Relaxed structures: Fd-3m La2Hf2O7(110) on Pm-3m SrTiO3(110)

1 cell of La2Hf2O7(110) on 4 of SrTiO3(110), with [1-10] along [001]; the film is strained by +2.8% and +2.8% in the plane and −1.8% along its normal. The learned potential PET-MAD placed the film on the substrate, for up to three pairs of terminations. DFT then relaxed up to 6 Å on each side of the interface, with the rest of the substrate held and the rest of the film rigid, and the same atoms of each slab alone.

The interface (20 Hf, 20 La, 154 O, 28 Sr and 28 Ti atoms), relaxed in r2SCAN+rVV10:
250
Lattice="7.804 0 0 0 11.0365 0 0 0 51.84" pbc="T T F"
O 1.954 4.438 6.623
O 5.856 4.438 6.623
O 1.954 9.956 6.623
O 5.856 9.956 6.623
O 0.002 2.602 7.529
O 3.904 2.602 7.529
O 0.002 8.12 7.529
O 3.904 8.12 7.529
Sr 0.002 0.075 7.705
Sr 3.904 0.075 7.705
Ti 1.952 3.034 7.652
Ti 5.854 3.034 7.652
Sr 0.002 5.593 7.705
Sr 3.904 5.593 7.705
Ti 1.952 8.552 7.652
Ti 5.854 8.552 7.652
O 1.952 1.203 8.942
O 5.854 1.203 8.942
O 1.952 6.721 8.942
O 5.854 6.721 8.942
O 1.951 3.964 9.202
O 5.853 3.964 9.202
O 1.951 9.482 9.202
O 5.853 9.482 9.202
Ti 1.953 0.065 10.429
Ti 5.855 0.065 10.429
O 0 5.502 10.437
O 3.902 5.502 10.437
Ti 1.953 5.583 10.429
Ti 5.855 5.583 10.429
O 0 11.02 10.437
O 3.902 11.02 10.437
Sr 0.001 2.793 10.475
Sr 3.903 2.793 10.475
Sr 0.001 8.312 10.475
Sr 3.903 8.312 10.475
O 1.951 1.38 11.822
O 5.853 1.38 11.822
O 1.951 4.139 11.822
O 5.853 4.139 11.822
O 1.951 6.898 11.822
O 5.853 6.898 11.822
O 1.951 9.657 11.822
O 5.853 9.657 11.822
Sr 0 0 13.201
Sr 3.902 0 13.201
O 0 2.759 13.201
Ti 1.951 2.759 13.201
O 3.902 2.759 13.201
Ti 5.853 2.759 13.201
Sr 0 5.518 13.201
Sr 3.902 5.518 13.201
O 0 8.277 13.201
Ti 1.951 8.277 13.201
O 3.902 8.277 13.201
Ti 5.853 8.277 13.201
O 1.951 1.38 14.581
O 5.853 1.38 14.581
O 1.951 4.139 14.581
O 5.853 4.139 14.581
O 1.951 6.898 14.581
O 5.853 6.898 14.581
O 1.951 9.657 14.581
O 5.853 9.657 14.581
O 0 0 15.96
Ti 1.951 0 15.96
O 3.902 0 15.96
Ti 5.853 0 15.96
Sr 0 2.759 15.96
Sr 3.902 2.759 15.96
O 0 5.518 15.96
Ti 1.951 5.518 15.96
O 3.902 5.518 15.96
Ti 5.853 5.518 15.96
Sr 0 8.277 15.96
Sr 3.902 8.277 15.96
O 1.951 1.38 17.34
O 5.853 1.38 17.34
O 1.951 4.139 17.34
O 5.853 4.139 17.34
O 1.951 6.898 17.34
O 5.853 6.898 17.34
O 1.951 9.657 17.34
O 5.853 9.657 17.34
Sr 0 0 18.72
Sr 3.902 0 18.72
O 0 2.759 18.72
Ti 1.951 2.759 18.72
O 3.902 2.759 18.72
Ti 5.853 2.759 18.72
Sr 0 5.518 18.72
Sr 3.902 5.518 18.72
O 0 8.277 18.72
Ti 1.951 8.277 18.72
O 3.902 8.277 18.72
Ti 5.853 8.277 18.72
O 1.925 9.69 20.007
O 5.874 9.683 20.023
O 5.912 4.139 20.084
O 1.88 4.155 20.072
O 5.859 6.895 20.134
O 1.987 1.421 20.159
O 5.83 1.413 20.152
O 1.947 6.911 20.157
Sr 0.008 2.761 21.426
O 3.896 5.382 21.377
Sr 0.027 8.288 21.397
O 3.912 10.952 21.437
Ti 5.811 0.016 21.488
O 0.005 0.064 21.46
Sr 3.892 2.718 21.479
Ti 1.981 5.548 21.481
Ti 5.834 5.545 21.461
Sr 3.903 8.29 21.459
Ti 1.957 11.024 21.522
O 7.794 5.527 21.591
O 1.937 9.446 22.621
O 5.963 9.472 22.644
O 1.958 3.967 22.792
O 5.83 4.003 22.83
O 5.653 6.745 22.909
O 2.026 1.17 23.035
O 5.746 1.191 23.016
O 2.11 6.703 22.962
Sr 7.738 0.066 23.999
Ti 5.904 8.323 24.137
Sr 7.78 5.456 24.233
O 7.793 7.905 24.166
Ti 1.971 8.313 24.24
O 0.007 2.551 24.291
Ti 1.953 2.94 24.268
Ti 5.832 2.927 24.276
O 3.93 8.483 24.298
O 3.892 2.584 24.436
Sr 3.926 5.554 24.42
Sr 3.84 11.006 24.406
O 1.48 9.772 25.163
O 6.049 9.764 25.308
O 5.942 4.174 25.544
O 1.931 4.253 25.498
O 5.696 7.074 25.747
O 2.311 7.236 25.851
Hf 4.188 8.253 26.623
La 0.001 8.495 26.657
O 3.289 10.022 26.83
O 5.705 8.918 27.851
La 2.164 5.201 27.999
La 6.198 5.122 28.105
O 0.339 10.425 28.068
O 0.262 3.708 28.243
O 0.272 6.738 28.226
O 3.833 7.099 28.2
O 4.178 4.113 28.314
Hf 2.41 10.872 28.432
O 4.337 0.658 28.588
Hf 6.126 10.753 28.694
O 1.96 1.379 29.669
O 2.627 9.489 29.76
O 6.65 1.286 29.852
Hf 0.36 2.738 30.049
La 4.194 2.656 30.043
Hf 4.243 8.032 30.106
La 0.32 7.887 30.276
O 5.981 9.609 30.265
O 5.799 6.756 30.438
O 6.532 4.016 30.472
O 1.93 4.052 30.462
O 2.667 6.834 30.588
O 4.299 1.229 32.032
O 0.38 1.831 31.995
Hf 2.327 5.378 32.025
Hf 6.163 5.352 32.018
O 0.327 6.233 32.001
O 4.085 8.896 31.975
O 0.465 9.528 32.029
La 6.4 0.051 32.107
O 4.245 4.552 32.058
La 2.434 10.816 32.085
O 1.944 4.01 33.55
O 6.578 4.01 33.549
O 5.847 6.786 33.547
O 2.674 6.785 33.55
Hf 0.361 2.639 33.888
La 4.261 2.638 33.887
La 0.359 8.157 33.886
Hf 4.26 8.155 33.886
O 1.943 1.266 34.227
O 6.58 1.265 34.226
O 2.674 9.53 34.222
O 5.846 9.529 34.224
O 4.261 0.745 35.747
O 0.358 3.531 35.75
O 4.261 4.046 35.751
La 2.31 5.397 35.752
La 6.212 5.399 35.751
O 0.36 6.75 35.751
O 4.263 7.265 35.751
O 0.359 10.048 35.755
Hf 2.311 10.913 35.751
Hf 6.212 10.917 35.751
O 1.945 1.268 37.275
O 6.576 1.267 37.278
O 2.676 9.528 37.277
O 5.846 9.528 37.278
Hf 0.358 2.637 37.614
La 4.261 2.639 37.614
La 0.358 8.156 37.615
Hf 4.263 8.158 37.615
O 1.944 4.011 37.952
O 6.576 4.011 37.95
O 2.678 6.783 37.954
O 5.845 6.784 37.955
O 4.262 1.232 39.479
O 0.36 1.747 39.479
O 4.261 4.53 39.483
Hf 2.309 5.399 39.478
Hf 6.213 5.395 39.478
O 0.359 6.263 39.475
O 4.26 9.05 39.478
O 0.359 9.564 39.478
La 2.31 10.917 39.479
La 6.212 10.915 39.48
O 1.933 4.027 40.989
O 6.578 3.999 40.967
O 2.654 6.801 40.98
O 5.865 6.801 40.979
La 0.336 8.021 41.246
Hf 4.256 8.058 41.242
La 4.297 2.62 41.542
Hf 0.349 2.733 41.492
O 2.64 9.481 41.598
O 5.896 9.467 41.601
O 1.907 1.305 41.867
O 6.62 1.294 41.876
O 4.271 0.537 43.068
O 4.257 4.215 43.126
O 4.258 7.299 43.118
Hf 2.405 10.74 43.076
Hf 6.136 10.699 43.103
O 0.359 3.879 43.218
La 2.265 5.364 43.237
O 0.381 6.975 43.246
La 6.216 5.428 43.327
O 0.371 10.137 43.335
O 2.709 9.549 44.693
O 5.704 9.525 44.676
Hf 4.3 7.995 44.914
La 0.634 8.329 45.019
O 2.502 6.944 45.23
O 5.845 6.769 45.256

The strained slab of Fd-3m La2Hf2O7(110) alone (20 Hf, 20 La and 70 O atoms), relaxed in r2SCAN+rVV10:
110
Lattice="7.804 0 0 0 11.0365 0 0 0 32" pbc="T T F"
O 2.655 6.838 6.508
O 6.013 6.955 6.533
La 0.161 8.341 6.736
Hf 4.237 8.024 6.841
O 5.819 9.574 7.039
O 2.796 9.547 7.06
O 0.354 10.102 8.424
O 0.366 3.934 8.513
La 6.237 5.438 8.514
La 2.315 5.474 8.451
O 0.353 6.986 8.514
O 4.27 4.228 8.572
O 4.274 7.347 8.638
O 4.258 0.513 8.689
Hf 2.385 10.69 8.657
Hf 6.13 10.723 8.677
O 1.896 1.316 9.807
O 6.629 1.321 9.827
La 4.237 2.583 10.113
Hf 0.37 2.761 10.192
O 2.618 9.47 10.161
O 5.904 9.479 10.16
La 0.378 8.048 10.524
Hf 4.268 8.072 10.546
O 6.567 3.998 10.746
O 1.976 3.978 10.759
O 2.682 6.78 10.765
O 5.852 6.779 10.765
O 4.264 1.282 12.205
O 0.361 1.784 12.201
O 4.267 4.601 12.338
Hf 2.333 5.345 12.264
Hf 6.204 5.347 12.267
O 0.366 6.266 12.259
O 4.26 9.096 12.286
O 0.364 9.623 12.291
La 2.289 11.006 12.303
La 6.258 11.024 12.297
O 1.948 4.016 13.786
O 6.582 4.015 13.786
O 2.678 6.791 13.787
O 5.851 6.792 13.784
Hf 0.365 2.645 14.124
La 4.265 2.643 14.124
La 0.363 8.162 14.123
Hf 4.265 8.161 14.123
O 1.947 1.271 14.463
O 6.584 1.27 14.463
O 2.678 9.535 14.459
O 5.85 9.535 14.461
O 4.265 0.751 15.984
O 0.362 3.537 15.987
O 4.265 4.052 15.987
La 2.314 5.402 15.989
La 6.216 5.405 15.987
O 0.364 6.756 15.988
O 4.267 7.271 15.988
O 0.363 10.054 15.992
Hf 2.315 10.918 15.987
Hf 6.216 10.922 15.987
O 1.949 1.274 17.512
O 6.58 1.272 17.515
O 2.68 9.534 17.513
O 5.85 9.534 17.514
Hf 0.363 2.642 17.851
La 4.265 2.644 17.851
La 0.363 8.162 17.852
Hf 4.267 8.163 17.852
O 1.948 4.016 18.189
O 6.58 4.017 18.187
O 2.682 6.788 18.191
O 5.849 6.789 18.191
O 4.266 1.237 19.715
O 0.365 1.752 19.715
O 4.265 4.536 19.72
Hf 2.314 5.404 19.715
Hf 6.217 5.4 19.715
O 0.364 6.269 19.712
O 4.264 9.055 19.715
O 0.363 9.57 19.715
La 2.314 10.923 19.715
La 6.216 10.921 19.716
O 1.937 4.032 21.226
O 6.582 4.005 21.204
O 2.658 6.806 21.216
O 5.869 6.806 21.216
La 0.34 8.027 21.482
Hf 4.261 8.063 21.479
Hf 0.353 2.739 21.728
La 4.301 2.626 21.779
O 2.644 9.486 21.834
O 5.9 9.473 21.838
O 1.912 1.311 22.104
O 6.625 1.299 22.112
O 4.275 0.543 23.305
Hf 2.409 10.745 23.312
Hf 6.14 10.705 23.34
O 4.261 4.22 23.363
O 4.263 7.305 23.355
O 0.363 3.884 23.455
La 2.269 5.369 23.473
O 0.385 6.98 23.483
La 6.221 5.433 23.563
O 0.375 10.143 23.572
O 5.708 9.531 24.913
O 2.713 9.555 24.929
Hf 4.304 8.001 25.15
La 0.638 8.334 25.256
O 5.849 6.775 25.492
O 2.506 6.95 25.467
